Relaxed surfaces of ScOs5Al7 (I4mm)

Miller indices refer to the conventional cell with roughly a = 3.1 Å, c = 36.7 Å. A slab's termination, or an adsorbate's site, needn't be the most stable one. Unless it was free, the lattice is the bulk crystal's, which may come from another functional.

A (001) slab (7 Al, 5 Os and 1 Sc atoms), relaxed in r2SCAN with the first 7 atoms held:
13
Lattice="3.1449 0 0 0 3.1449 0 0 0 32.0377" pbc="T T F"
Os 1.572 1.572 11.728
Al 0 0 12.969
Al 1.572 1.572 14.474
Os 0 0 15.801
Al 1.572 1.572 17.167
Al 0 0 18.699
Os 1.572 1.572 19.907
Al 0 0 7.555
Os 1.572 1.572 8.701
Al 0 0 10.251
Sc 0 0 21.624
Os 1.572 1.572 23.379
Al 0 0 24.503

A (001) slab (7 Al, 5 Os and 1 Sc atoms), relaxed in r2SCAN with the first 6 atoms held:
13
Lattice="3.1449 0 0 0 3.1449 0 0 0 32.0405" pbc="T T F"
Os 1.572 1.572 12.123
Al 0 0 13.339
Al 1.572 1.572 14.874
Os 0 0 16.151
Al 1.572 1.572 17.636
Os 0 0 19.152
Al 0 0 7.527
Os 1.572 1.572 8.648
Sc 0 0 10.408
Al 1.572 1.572 20.353
Al 0 0 21.836
Os 1.572 1.572 23.216
Al 0 0 24.492
